Relaxed structures from a DFT study of Pd at the Σ9 (114)[1-10] symmetric tilt grain boundary in bcc Mo

They can include metastable forms and reference structures, such as a clean host or a free molecule. Learned potentials proposed many of the starting structures, and made any amorphous part.

A periodic cell (Mo143Pd), relaxed in r2SCAN with the first 20 atoms held:
144
Lattice="8.9117 0 0 0 9.4523 0 0 0 27.2938" pbc="T T T"
Mo 1.114 3.699 0.082
Mo 5.57 3.699 0.082
Mo 3.342 8.425 0.082
Mo 7.798 8.425 0.082
Mo 1.114 1.07 0.304
Mo 5.57 1.07 0.304
Mo 3.342 5.796 0.304
Mo 7.798 5.796 0.304
Mo 3.342 3.192 1.466
Mo 7.798 3.192 1.466
Mo 1.114 7.918 1.466
Mo 5.57 7.918 1.466
Mo 3.342 0.528 25.355
Mo 7.798 0.528 25.355
Mo 1.114 5.255 25.355
Mo 5.57 5.255 25.355
Mo 3.342 3.078 26.033
Mo 7.798 3.078 26.033
Mo 1.114 7.804 26.033
Mo 5.57 7.804 26.033
Mo 3.343 0.627 2.093
Mo 7.798 0.626 2.094
Mo 1.115 5.351 2.093
Mo 5.571 5.353 2.09
Mo 1.116 2.664 2.865
Mo 5.572 2.664 2.866
Mo 3.343 7.389 2.866
Mo 7.8 7.39 2.867
Mo 1.116 0.065 3.562
Mo 5.572 0.064 3.561
Mo 3.343 4.789 3.564
Mo 7.801 4.789 3.564
Mo 3.343 2.133 4.359
Mo 7.8 2.133 4.358
Mo 1.115 6.861 4.356
Mo 5.571 6.86 4.354
Mo 1.116 4.258 5.059
Mo 5.572 4.259 5.054
Mo 3.344 8.984 5.058
Mo 7.8 8.984 5.058
Mo 1.116 1.631 5.822
Mo 5.572 1.628 5.821
Mo 3.344 6.353 5.822
Mo 7.8 6.353 5.822
Mo 3.345 3.738 6.542
Mo 7.798 3.738 6.541
Mo 1.117 8.465 6.533
Mo 5.572 8.466 6.535
Mo 3.34 1.095 7.337
Mo 7.803 1.095 7.337
Mo 1.115 5.82 7.332
Mo 5.571 5.825 7.328
Mo 1.115 3.207 8.049
Mo 5.571 3.213 8.024
Mo 3.344 7.938 8.039
Mo 7.798 7.938 8.039
Mo 1.114 0.587 8.795
Mo 5.57 0.587 8.793
Mo 3.343 5.306 8.794
Mo 7.798 5.306 8.794
Mo 3.34 2.7 9.523
Mo 7.803 2.7 9.522
Mo 1.116 7.421 9.491
Mo 5.571 7.431 9.504
Mo 3.339 0.042 10.317
Mo 7.804 0.041 10.317
Mo 1.115 4.761 10.307
Mo 5.571 4.775 10.292
Mo 5.572 2.181 10.979
Mo 3.345 6.895 11.008
Mo 7.798 6.895 11.008
Mo 1.116 2.157 11.052
Mo 3.345 4.2 11.738
Mo 7.798 4.201 11.737
Mo 1.116 8.917 11.693
Mo 5.572 8.924 11.711
Mo 3.382 1.672 12.413
Mo 7.763 1.674 12.412
Mo 1.117 6.4 12.385
Mo 5.572 6.392 12.385
Pd 1.116 1.013 13.717
Mo 5.573 1.052 13.732
Mo 3.336 5.772 13.734
Mo 7.809 5.772 13.734
Mo 1.113 3.766 13.826
Mo 5.569 3.692 13.959
Mo 3.274 8.436 14
Mo 7.864 8.436 13.997
Mo 3.361 1.536 15.09
Mo 7.782 1.536 15.089
Mo 1.115 6.282 15.126
Mo 5.571 6.282 15.1
Mo 3.345 4.105 15.716
Mo 7.797 4.105 15.715
Mo 1.115 8.833 15.741
Mo 5.571 8.837 15.732
Mo 1.115 2.063 16.442
Mo 5.571 2.074 16.524
Mo 3.34 6.801 16.497
Mo 7.801 6.8 16.498
Mo 1.115 4.662 17.194
Mo 5.57 4.668 17.19
Mo 3.341 9.397 17.199
Mo 7.801 9.397 17.198
Mo 3.343 2.596 17.979
Mo 7.8 2.595 17.979
Mo 1.115 7.309 18.015
Mo 5.571 7.322 17.997
Mo 1.115 0.478 18.688
Mo 5.571 0.474 18.693
Mo 3.342 5.193 18.693
Mo 7.799 5.192 18.692
Mo 1.115 3.095 19.442
Mo 5.571 3.1 19.464
Mo 3.343 7.827 19.456
Mo 7.799 7.828 19.456
Mo 3.341 0.992 20.172
Mo 7.801 0.992 20.172
Mo 1.115 5.712 20.174
Mo 5.571 5.717 20.17
Mo 3.345 3.633 20.962
Mo 7.797 3.633 20.962
Mo 1.115 8.359 20.969
Mo 5.571 8.362 20.966
Mo 1.115 1.521 21.671
Mo 5.571 1.517 21.672
Mo 3.344 6.244 21.674
Mo 7.798 6.245 21.673
Mo 1.115 4.144 22.423
Mo 5.571 4.143 22.428
Mo 3.342 8.87 22.426
Mo 7.8 8.87 22.426
Mo 3.342 2.022 23.146
Mo 7.799 2.022 23.146
Mo 5.571 6.748 23.146
Mo 1.115 6.75 23.145
Mo 3.342 4.681 23.933
Mo 7.8 4.681 23.933
Mo 1.115 9.408 23.935
Mo 5.571 9.407 23.936
Mo 1.115 2.558 24.645
Mo 5.571 2.558 24.644
Mo 3.342 7.283 24.646
Mo 7.8 7.283 24.646

A periodic cell (Mo143Pd), relaxed in r2SCAN with the first 20 atoms held:
144
Lattice="8.9117 0 0 0 9.4523 0 0 0 27.2938" pbc="T T T"
Mo 1.114 3.699 0.082
Mo 5.57 3.699 0.082
Mo 3.342 8.425 0.082
Mo 7.798 8.425 0.082
Mo 1.114 1.07 0.304
Mo 5.57 1.07 0.304
Mo 3.342 5.796 0.304
Mo 7.798 5.796 0.304
Mo 3.342 3.192 1.466
Mo 7.798 3.192 1.466
Mo 1.114 7.918 1.466
Mo 5.57 7.918 1.466
Mo 3.342 0.528 25.355
Mo 7.798 0.528 25.355
Mo 1.114 5.255 25.355
Mo 5.57 5.255 25.355
Mo 3.342 3.078 26.033
Mo 7.798 3.078 26.033
Mo 1.114 7.804 26.033
Mo 5.57 7.804 26.033
Mo 3.342 0.618 2.088
Mo 7.798 0.618 2.089
Mo 1.114 5.343 2.088
Mo 5.569 5.344 2.088
Mo 1.115 2.648 2.862
Mo 5.571 2.648 2.862
Mo 3.342 7.374 2.861
Mo 7.799 7.374 2.86
Mo 1.115 0.043 3.56
Mo 5.571 0.044 3.56
Mo 3.343 4.77 3.559
Mo 7.799 4.77 3.559
Mo 3.342 2.108 4.346
Mo 7.798 2.109 4.345
Mo 1.115 6.836 4.344
Mo 5.571 6.835 4.344
Mo 1.115 4.228 5.047
Mo 5.57 4.228 5.047
Mo 3.343 8.954 5.048
Mo 7.799 8.955 5.047
Mo 1.114 1.592 5.816
Mo 5.571 1.592 5.815
Mo 3.342 6.319 5.816
Mo 7.798 6.319 5.815
Mo 3.342 3.699 6.527
Mo 7.798 3.7 6.527
Mo 1.115 8.427 6.529
Mo 5.569 8.427 6.529
Mo 3.342 1.051 7.313
Mo 7.798 1.051 7.309
Mo 1.115 5.779 7.307
Mo 5.569 5.779 7.307
Mo 1.115 3.158 8.022
Mo 5.569 3.158 8.022
Mo 3.342 7.886 8.025
Mo 7.798 7.888 8.019
Mo 1.114 0.523 8.794
Mo 5.569 0.523 8.794
Mo 3.342 5.249 8.793
Mo 7.797 5.249 8.788
Mo 3.342 2.641 9.496
Mo 7.797 2.641 9.496
Mo 1.115 7.364 9.495
Mo 5.569 7.365 9.495
Mo 1.112 4.714 10.269
Mo 5.572 4.714 10.269
Mo 3.342 9.434 10.283
Mo 7.798 9.433 10.276
Mo 1.115 2.104 10.983
Mo 5.569 2.103 10.984
Mo 3.343 6.827 10.988
Mo 7.799 6.835 10.97
Mo 3.343 4.135 11.749
Mo 7.799 4.135 11.737
Mo 1.114 8.856 11.752
Mo 5.573 8.855 11.751
Mo 3.344 1.546 12.377
Mo 7.799 1.558 12.38
Mo 1.099 6.274 12.387
Mo 5.588 6.274 12.386
Mo 1.15 3.654 13.427
Mo 5.535 3.652 13.432
Mo 7.797 8.337 13.448
Mo 3.34 8.376 13.524
Mo 1.101 1.028 13.777
Mo 5.588 1.027 13.777
Mo 3.345 5.747 13.774
Mo 7.801 5.748 13.756
Mo 7.8 1.545 15.112
Mo 3.344 1.627 15.109
Mo 1.113 6.33 15.128
Mo 5.575 6.328 15.127
Pd 7.799 4.1 15.749
Mo 3.343 4.172 15.814
Mo 1.114 8.882 15.788
Mo 5.573 8.882 15.789
Mo 1.092 2.155 16.497
Mo 5.593 2.156 16.496
Mo 3.343 6.86 16.484
Mo 7.799 6.887 16.486
Mo 3.342 0.012 17.194
Mo 7.797 0.009 17.209
Mo 1.125 4.738 17.222
Mo 5.56 4.737 17.221
Mo 7.799 2.618 18.049
Mo 3.343 2.652 17.993
Mo 1.112 7.38 18.004
Mo 5.573 7.38 18.004
Mo 1.12 0.525 18.714
Mo 5.565 0.525 18.714
Mo 7.798 5.238 18.685
Mo 3.342 5.257 18.721
Mo 1.112 3.145 19.469
Mo 5.573 3.145 19.468
Mo 3.342 7.866 19.459
Mo 7.799 7.868 19.462
Mo 3.342 1.027 20.171
Mo 7.798 1.017 20.188
Mo 1.109 5.754 20.176
Mo 5.576 5.754 20.176
Mo 3.343 3.667 20.968
Mo 7.798 3.663 20.978
Mo 1.115 8.393 20.977
Mo 5.57 8.393 20.976
Mo 1.116 1.551 21.682
Mo 5.57 1.551 21.682
Mo 3.343 6.277 21.678
Mo 7.799 6.27 21.664
Mo 1.115 4.169 22.433
Mo 5.571 4.169 22.433
Mo 3.342 8.893 22.428
Mo 7.799 8.893 22.432
Mo 3.343 2.042 23.147
Mo 7.799 2.041 23.147
Mo 1.116 6.766 23.15
Mo 5.569 6.766 23.15
Mo 3.343 4.694 23.939
Mo 7.799 4.695 23.941
Mo 1.116 9.423 23.943
Mo 5.57 9.423 23.943
Mo 3.343 7.292 24.649
Mo 7.799 7.293 24.644
Mo 1.114 2.567 24.651
Mo 5.571 2.567 24.651

A periodic cell (Mo143Pd), relaxed in r2SCAN with the first 20 atoms held:
144
Lattice="8.9117 0 0 0 9.4523 0 0 0 27.2938" pbc="T T T"
Mo 1.114 3.699 0.082
Mo 5.57 3.699 0.082
Mo 3.342 8.425 0.082
Mo 7.798 8.425 0.082
Mo 1.114 1.07 0.304
Mo 5.57 1.07 0.304
Mo 3.342 5.796 0.304
Mo 7.798 5.796 0.304
Mo 3.342 3.192 1.466
Mo 7.798 3.192 1.466
Mo 1.114 7.918 1.466
Mo 5.57 7.918 1.466
Mo 3.342 0.528 25.355
Mo 7.798 0.528 25.355
Mo 1.114 5.255 25.355
Mo 5.57 5.255 25.355
Mo 3.342 3.078 26.033
Mo 7.798 3.078 26.033
Mo 1.114 7.804 26.033
Mo 5.57 7.804 26.033
Mo 3.342 0.625 2.093
Mo 7.798 0.625 2.092
Mo 1.114 5.352 2.089
Mo 5.57 5.351 2.088
Mo 1.115 2.662 2.867
Mo 5.571 2.662 2.866
Mo 3.343 7.387 2.866
Mo 7.798 7.388 2.867
Mo 1.115 0.061 3.561
Mo 5.57 0.062 3.562
Mo 3.343 4.787 3.564
Mo 7.799 4.787 3.561
Mo 3.342 2.131 4.355
Mo 7.798 2.13 4.352
Mo 1.114 6.858 4.352
Mo 5.57 6.858 4.352
Mo 1.115 4.256 5.053
Mo 5.571 4.256 5.053
Mo 3.343 8.98 5.057
Mo 7.799 8.981 5.056
Mo 1.117 1.622 5.824
Mo 5.568 1.623 5.824
Mo 3.342 6.349 5.825
Mo 7.798 6.35 5.823
Mo 3.342 3.734 6.541
Mo 7.798 3.736 6.533
Mo 1.114 8.462 6.533
Mo 5.569 8.462 6.533
Mo 3.341 1.088 7.331
Mo 7.798 1.09 7.323
Mo 1.115 5.821 7.32
Mo 5.569 5.821 7.32
Mo 1.113 3.206 8.028
Mo 5.569 3.206 8.029
Mo 3.341 7.932 8.04
Mo 7.797 7.933 8.036
Mo 1.115 0.574 8.804
Mo 5.566 0.574 8.804
Mo 3.341 5.298 8.803
Mo 7.796 5.303 8.797
Mo 3.341 2.688 9.525
Mo 7.797 2.698 9.495
Mo 1.116 7.426 9.503
Mo 5.566 7.426 9.503
Mo 3.341 0.036 10.319
Mo 7.796 0.037 10.285
Mo 1.113 4.773 10.284
Mo 5.568 4.773 10.284
Mo 1.121 2.161 10.99
Mo 5.56 2.161 10.991
Mo 3.341 6.888 11.001
Mo 7.797 6.907 11.003
Mo 7.796 4.197 11.739
Mo 3.341 4.195 11.761
Mo 1.119 8.942 11.78
Mo 5.564 8.943 11.781
Mo 7.798 1.623 12.351
Mo 1.11 6.367 12.385
Mo 5.573 6.367 12.386
Mo 3.34 1.666 12.471
Mo 1.05 3.737 13.472
Mo 5.63 3.74 13.468
Mo 3.34 8.41 13.551
Mo 1.101 1.117 13.758
Mo 5.584 1.118 13.758
Mo 3.342 5.782 13.778
Mo 7.8 5.796 13.77
Mo 7.793 8.449 13.929
Mo 7.798 1.606 15.102
Mo 1.118 6.308 15.126
Mo 5.566 6.307 15.127
Pd 3.343 1.331 15.203
Mo 3.341 4.065 15.671
Mo 1.132 8.868 15.744
Mo 5.55 8.869 15.743
Mo 7.797 4.156 15.775
Mo 1.065 2.101 16.488
Mo 5.618 2.101 16.49
Mo 3.341 6.813 16.509
Mo 7.797 6.824 16.505
Mo 1.127 4.675 17.182
Mo 5.556 4.675 17.183
Mo 7.797 9.414 17.188
Mo 3.341 9.339 17.311
Mo 3.341 2.581 17.934
Mo 7.798 2.62 18.013
Mo 1.103 7.329 17.997
Mo 5.58 7.329 17.997
Mo 1.115 0.482 18.704
Mo 5.567 0.482 18.704
Mo 3.342 5.192 18.68
Mo 7.797 5.208 18.71
Mo 1.119 3.107 19.45
Mo 5.563 3.107 19.451
Mo 3.341 7.818 19.475
Mo 7.797 7.837 19.462
Mo 3.341 1 20.184
Mo 7.797 0.997 20.169
Mo 1.115 5.715 20.167
Mo 5.567 5.714 20.167
Mo 3.342 3.627 20.951
Mo 7.798 3.638 20.972
Mo 1.114 8.364 20.97
Mo 5.57 8.364 20.97
Mo 1.114 1.524 21.675
Mo 5.571 1.524 21.675
Mo 3.342 6.242 21.674
Mo 7.798 6.251 21.678
Mo 1.113 4.145 22.426
Mo 5.571 4.145 22.426
Mo 3.343 8.872 22.429
Mo 7.798 8.873 22.431
Mo 3.342 2.026 23.148
Mo 7.798 2.024 23.145
Mo 1.115 6.748 23.146
Mo 5.57 6.748 23.146
Mo 3.343 4.682 23.93
Mo 7.799 4.684 23.937
Mo 1.115 9.41 23.936
Mo 5.571 9.41 23.936
Mo 1.115 2.559 24.646
Mo 5.571 2.559 24.646
Mo 3.343 7.283 24.649
Mo 7.799 7.285 24.649

A periodic cell (Mo143Pd), relaxed in r2SCAN with the first 20 atoms held:
144
Lattice="8.9117 0 0 0 9.4523 0 0 0 27.2938" pbc="T T T"
Mo 1.114 3.699 0.082
Mo 5.57 3.699 0.082
Mo 3.342 8.425 0.082
Mo 7.798 8.425 0.082
Mo 1.114 1.07 0.304
Mo 5.57 1.07 0.304
Mo 3.342 5.796 0.304
Mo 7.798 5.796 0.304
Mo 3.342 3.192 1.466
Mo 7.798 3.192 1.466
Mo 1.114 7.918 1.466
Mo 5.57 7.918 1.466
Mo 3.342 0.528 25.355
Mo 7.798 0.528 25.355
Mo 1.114 5.255 25.355
Mo 5.57 5.255 25.355
Mo 3.342 3.078 26.033
Mo 7.798 3.078 26.033
Mo 1.114 7.804 26.033
Mo 5.57 7.804 26.033
Mo 3.342 0.625 2.089
Mo 7.798 0.624 2.09
Mo 1.114 5.35 2.089
Mo 5.57 5.351 2.089
Mo 1.115 2.661 2.864
Mo 5.571 2.659 2.862
Mo 3.342 7.387 2.861
Mo 7.8 7.386 2.862
Mo 1.115 0.06 3.559
Mo 5.571 0.059 3.559
Mo 3.343 4.786 3.558
Mo 7.798 4.786 3.557
Mo 3.342 2.127 4.351
Mo 7.798 2.127 4.351
Mo 1.114 6.855 4.352
Mo 5.571 6.854 4.351
Mo 1.115 4.251 5.05
Mo 5.571 4.251 5.051
Mo 3.343 8.979 5.052
Mo 7.799 8.979 5.052
Mo 1.115 1.619 5.818
Mo 5.571 1.62 5.817
Mo 3.344 6.348 5.814
Mo 7.797 6.348 5.814
Mo 3.342 3.73 6.526
Mo 7.799 3.731 6.526
Mo 1.114 8.457 6.532
Mo 5.57 8.456 6.532
Mo 3.342 1.084 7.324
Mo 7.797 1.084 7.324
Mo 1.114 5.814 7.321
Mo 5.57 5.813 7.32
Mo 1.113 3.196 8.026
Mo 5.569 3.197 8.028
Mo 3.341 7.926 8.027
Mo 7.798 7.925 8.027
Mo 1.113 0.566 8.789
Mo 5.569 0.568 8.788
Mo 3.342 5.299 8.776
Mo 7.796 5.3 8.776
Mo 3.342 2.69 9.496
Mo 7.797 2.69 9.496
Mo 1.114 7.419 9.499
Mo 5.57 7.415 9.509
Mo 3.342 0.028 10.298
Mo 7.797 0.028 10.299
Mo 1.114 4.758 10.27
Mo 5.57 4.755 10.283
Mo 1.114 2.149 11.008
Mo 5.571 2.151 10.997
Mo 3.336 6.883 10.993
Mo 7.805 6.883 10.993
Mo 3.356 4.191 11.675
Mo 7.784 4.191 11.675
Mo 5.57 8.908 11.725
Mo 1.115 8.914 11.751
Mo 3.353 1.639 12.391
Mo 7.789 1.639 12.391
Mo 1.115 6.343 12.372
Mo 5.57 6.343 12.391
Mo 1.116 0.997 13.747
Mo 5.571 1.001 13.736
Pd 1.112 3.725 13.71
Mo 3.333 5.714 13.739
Mo 7.809 5.715 13.739
Mo 3.294 8.356 13.85
Mo 5.567 3.627 13.91
Mo 7.839 8.356 13.85
Mo 3.347 1.56 15.113
Mo 7.791 1.56 15.113
Mo 1.114 6.266 15.137
Mo 5.569 6.278 15.092
Mo 1.112 8.84 15.724
Mo 5.568 8.838 15.744
Mo 3.348 4.12 15.79
Mo 7.788 4.12 15.79
Mo 1.112 2.087 16.492
Mo 5.568 2.069 16.504
Mo 3.334 6.8 16.51
Mo 7.802 6.8 16.51
Mo 1.112 4.679 17.233
Mo 5.569 4.671 17.199
Mo 3.34 9.398 17.195
Mo 7.796 9.398 17.194
Mo 3.344 2.607 18.004
Mo 7.794 2.608 18.004
Mo 1.113 7.335 18.002
Mo 5.569 7.33 17.989
Mo 1.113 0.482 18.698
Mo 5.569 0.478 18.701
Mo 3.341 5.211 18.715
Mo 7.797 5.211 18.715
Mo 1.113 3.102 19.468
Mo 5.569 3.105 19.463
Mo 3.34 7.834 19.466
Mo 7.799 7.834 19.466
Mo 3.342 0.993 20.173
Mo 7.797 0.992 20.173
Mo 1.113 5.723 20.179
Mo 5.569 5.721 20.173
Mo 3.341 3.638 20.975
Mo 7.798 3.638 20.976
Mo 1.114 8.363 20.971
Mo 5.57 8.364 20.968
Mo 1.114 1.522 21.677
Mo 5.569 1.523 21.677
Mo 3.344 6.252 21.681
Mo 7.795 6.251 21.681
Mo 1.114 4.146 22.432
Mo 5.569 4.145 22.431
Mo 3.342 8.874 22.43
Mo 7.798 8.874 22.43
Mo 3.341 2.024 23.148
Mo 7.797 2.024 23.148
Mo 1.114 6.752 23.148
Mo 5.57 6.752 23.147
Mo 3.343 4.684 23.94
Mo 7.798 4.684 23.94
Mo 1.114 9.411 23.938
Mo 5.57 9.409 23.937
Mo 1.115 2.559 24.647
Mo 5.571 2.558 24.649
Mo 3.342 7.286 24.65
Mo 7.799 7.286 24.649

A periodic cell (Mo143Pd), relaxed in r2SCAN with the first 20 atoms held:
144
Lattice="8.9117 0 0 0 9.4523 0 0 0 27.2938" pbc="T T T"
Mo 1.114 3.699 0.082
Mo 5.57 3.699 0.082
Mo 3.342 8.425 0.082
Mo 7.798 8.425 0.082
Mo 1.114 1.07 0.304
Mo 5.57 1.07 0.304
Mo 3.342 5.796 0.304
Mo 7.798 5.796 0.304
Mo 3.342 3.192 1.466
Mo 7.798 3.192 1.466
Mo 1.114 7.918 1.466
Mo 5.57 7.918 1.466
Mo 3.342 0.528 25.355
Mo 7.798 0.528 25.355
Mo 1.114 5.255 25.355
Mo 5.57 5.255 25.355
Mo 3.342 3.078 26.033
Mo 7.798 3.078 26.033
Mo 1.114 7.804 26.033
Mo 5.57 7.804 26.033
Mo 3.343 0.625 2.091
Mo 7.799 0.627 2.087
Mo 1.116 5.354 2.086
Mo 5.57 5.353 2.086
Mo 1.116 2.663 2.86
Mo 5.572 2.663 2.861
Mo 3.344 7.39 2.863
Mo 7.8 7.39 2.866
Mo 1.117 0.065 3.555
Mo 5.572 0.065 3.555
Mo 3.344 4.79 3.558
Mo 7.8 4.791 3.555
Mo 7.8 2.134 4.349
Mo 1.117 6.861 4.349
Mo 5.57 6.861 4.348
Mo 3.344 2.135 4.35
Mo 1.117 4.261 5.046
Mo 5.572 4.261 5.046
Mo 7.8 8.985 5.048
Mo 3.344 8.985 5.054
Mo 1.117 1.632 5.813
Mo 5.571 1.632 5.813
Mo 3.344 6.357 5.817
Mo 7.8 6.35 5.829
Mo 3.344 3.742 6.533
Mo 7.8 3.739 6.522
Mo 1.117 8.468 6.524
Mo 5.572 8.468 6.524
Mo 3.344 1.098 7.322
Mo 7.799 1.088 7.304
Mo 1.11 5.825 7.316
Mo 5.577 5.825 7.317
Mo 1.113 3.215 8.021
Mo 5.574 3.215 8.021
Mo 3.343 7.934 8.031
Mo 7.8 7.936 8.029
Mo 1.121 0.588 8.779
Mo 5.565 0.588 8.779
Mo 3.344 5.318 8.773
Mo 7.799 5.3 8.807
Mo 7.8 2.669 9.443
Mo 3.344 2.705 9.506
Mo 1.114 7.433 9.491
Mo 5.573 7.433 9.492
Mo 3.343 0.063 10.295
Mo 7.8 0.059 10.277
Mo 1.123 4.789 10.269
Mo 5.565 4.788 10.27
Mo 1.093 2.202 10.998
Mo 5.596 2.202 10.997
Mo 3.345 6.904 11.009
Mo 7.8 6.928 11.007
Pd 7.801 4.126 11.739
Mo 3.344 4.208 11.674
Mo 1.113 8.919 11.693
Mo 5.575 8.919 11.692
Mo 7.8 1.574 12.39
Mo 3.345 1.656 12.389
Mo 1.114 6.364 12.37
Mo 5.575 6.364 12.37
Mo 1.102 1.018 13.714
Mo 5.587 1.018 13.714
Mo 3.344 5.742 13.717
Mo 7.8 5.743 13.733
Mo 7.795 8.324 14.044
Mo 3.34 8.367 13.971
Mo 1.149 3.637 14.058
Mo 5.532 3.638 14.059
Mo 3.341 1.515 15.117
Mo 7.797 1.525 15.115
Mo 1.096 6.244 15.106
Mo 5.586 6.243 15.106
Mo 3.34 4.098 15.737
Mo 1.111 8.819 15.739
Mo 5.57 8.819 15.739
Mo 7.796 4.099 15.751
Mo 1.113 2.058 16.51
Mo 5.568 2.057 16.51
Mo 3.341 6.781 16.507
Mo 7.797 6.788 16.525
Mo 1.11 4.662 17.221
Mo 5.571 4.663 17.221
Mo 3.341 9.384 17.209
Mo 7.797 9.382 17.217
Mo 3.342 2.588 18
Mo 7.797 2.587 18.001
Mo 1.115 7.311 18.001
Mo 5.568 7.311 18.001
Mo 1.114 0.464 18.701
Mo 5.569 0.464 18.701
Mo 3.341 5.19 18.701
Mo 7.797 5.19 18.705
Mo 1.115 3.091 19.468
Mo 5.569 3.091 19.468
Mo 3.341 7.818 19.466
Mo 7.798 7.82 19.472
Mo 3.342 0.982 20.18
Mo 7.798 0.982 20.185
Mo 1.115 5.71 20.186
Mo 5.569 5.71 20.186
Mo 3.342 3.627 20.973
Mo 7.798 3.627 20.974
Mo 1.115 8.354 20.972
Mo 5.57 8.354 20.972
Mo 1.114 1.514 21.68
Mo 5.57 1.514 21.681
Mo 3.342 6.241 21.679
Mo 7.798 6.241 21.681
Mo 1.115 4.139 22.433
Mo 5.57 4.139 22.433
Mo 3.342 8.866 22.433
Mo 7.798 8.866 22.434
Mo 3.342 2.019 23.15
Mo 7.798 2.019 23.151
Mo 1.114 6.746 23.152
Mo 5.57 6.746 23.152
Mo 3.343 4.679 23.938
Mo 7.798 4.679 23.938
Mo 1.114 9.405 23.938
Mo 5.571 9.405 23.938
Mo 1.115 2.556 24.648
Mo 5.57 2.556 24.649
Mo 3.343 7.282 24.648
Mo 7.799 7.281 24.65

A periodic cell (Mo143Pd), relaxed in r2SCAN with the first 20 atoms held:
144
Lattice="8.9117 0 0 0 9.4523 0 0 0 27.2938" pbc="T T T"
Mo 1.114 3.699 0.082
Mo 5.57 3.699 0.082
Mo 3.342 8.425 0.082
Mo 7.798 8.425 0.082
Mo 1.114 1.07 0.304
Mo 5.57 1.07 0.304
Mo 3.342 5.796 0.304
Mo 7.798 5.796 0.304
Mo 3.342 3.192 1.466
Mo 7.798 3.192 1.466
Mo 1.114 7.918 1.466
Mo 5.57 7.918 1.466
Mo 3.342 0.528 25.355
Mo 7.798 0.528 25.355
Mo 1.114 5.255 25.355
Mo 5.57 5.255 25.355
Mo 3.342 3.078 26.033
Mo 7.798 3.078 26.033
Mo 1.114 7.804 26.033
Mo 5.57 7.804 26.033
Mo 3.342 0.62 2.091
Mo 7.798 0.62 2.091
Mo 1.115 5.345 2.094
Mo 5.569 5.345 2.094
Mo 1.115 2.653 2.865
Mo 5.57 2.653 2.865
Mo 3.343 7.378 2.862
Mo 7.799 7.379 2.861
Mo 1.115 0.05 3.562
Mo 5.57 0.049 3.561
Mo 3.342 4.775 3.569
Mo 7.798 4.775 3.562
Mo 3.342 2.118 4.35
Mo 7.797 2.115 4.353
Mo 1.114 6.84 4.351
Mo 5.569 6.84 4.351
Mo 1.113 4.236 5.056
Mo 5.571 4.235 5.056
Mo 3.342 8.963 5.053
Mo 7.798 8.964 5.05
Mo 1.112 1.603 5.821
Mo 5.57 1.604 5.821
Mo 3.342 6.322 5.821
Mo 7.798 6.331 5.817
Mo 3.34 3.702 6.548
Mo 7.797 3.713 6.53
Mo 1.113 8.438 6.532
Mo 5.569 8.439 6.532
Mo 3.34 1.071 7.311
Mo 7.796 1.067 7.326
Mo 1.114 5.786 7.326
Mo 5.565 5.787 7.326
Mo 1.117 3.176 8.04
Mo 5.562 3.176 8.039
Mo 3.34 7.889 8.019
Mo 7.795 7.906 8.03
Mo 1.112 0.545 8.792
Mo 5.566 0.545 8.791
Mo 3.339 5.255 8.812
Mo 7.795 5.27 8.784
Mo 7.795 2.674 9.483
Mo 1.101 7.384 9.502
Mo 5.579 7.384 9.502
Mo 3.339 2.635 9.558
Mo 3.339 9.395 10.184
Mo 7.796 0.013 10.305
Mo 1.125 4.728 10.304
Mo 5.554 4.727 10.303
Mo 1.066 2.147 11.007
Mo 5.615 2.148 11.006
Mo 3.34 6.863 10.987
Mo 7.795 6.871 10.99
Mo 7.796 4.191 11.711
Mo 1.13 8.903 11.742
Mo 5.549 8.903 11.739
Mo 3.338 4.1 11.8
Pd 3.341 1.375 12.311
Mo 7.796 1.638 12.395
Mo 1.115 6.339 12.37
Mo 5.564 6.336 12.37
Mo 7.794 8.441 13.589
Mo 1.093 1.094 13.741
Mo 5.591 1.09 13.741
Mo 3.339 5.767 13.711
Mo 7.796 5.785 13.72
Mo 3.337 8.395 13.936
Mo 1.048 3.716 14.003
Mo 5.624 3.715 14.011
Mo 3.34 1.621 15.033
Mo 7.795 1.586 15.145
Mo 1.108 6.325 15.109
Mo 5.569 6.325 15.108
Mo 3.339 4.147 15.728
Mo 7.794 4.151 15.748
Mo 1.115 8.892 15.712
Mo 5.563 8.892 15.714
Mo 1.121 2.105 16.505
Mo 5.557 2.105 16.505
Mo 3.339 6.83 16.494
Mo 7.795 6.846 16.493
Mo 1.112 4.71 17.207
Mo 5.565 4.711 17.208
Mo 3.339 9.429 17.174
Mo 7.794 9.428 17.205
Mo 3.34 2.624 17.974
Mo 7.796 2.635 18.004
Mo 1.115 7.362 17.993
Mo 5.564 7.362 17.994
Mo 1.113 0.505 18.692
Mo 5.565 0.505 18.692
Mo 3.339 5.229 18.693
Mo 7.795 5.234 18.698
Mo 1.112 3.129 19.463
Mo 5.568 3.129 19.463
Mo 3.34 7.855 19.452
Mo 7.795 7.856 19.455
Mo 3.34 1.011 20.165
Mo 7.797 1.012 20.172
Mo 1.112 5.743 20.174
Mo 5.568 5.743 20.174
Mo 3.341 3.654 20.961
Mo 7.796 3.655 20.969
Mo 1.113 8.381 20.969
Mo 5.569 8.381 20.969
Mo 1.114 1.537 21.673
Mo 5.568 1.537 21.673
Mo 3.341 6.263 21.672
Mo 7.797 6.264 21.673
Mo 1.114 4.16 22.428
Mo 5.569 4.16 22.428
Mo 3.342 8.884 22.425
Mo 7.797 8.885 22.426
Mo 3.341 2.034 23.145
Mo 7.797 2.033 23.146
Mo 1.113 6.761 23.147
Mo 5.569 6.761 23.147
Mo 3.342 4.69 23.933
Mo 7.799 4.691 23.936
Mo 1.115 9.417 23.937
Mo 5.569 9.417 23.937
Mo 1.115 2.564 24.646
Mo 5.57 2.564 24.646
Mo 3.342 7.289 24.646
Mo 7.798 7.291 24.645
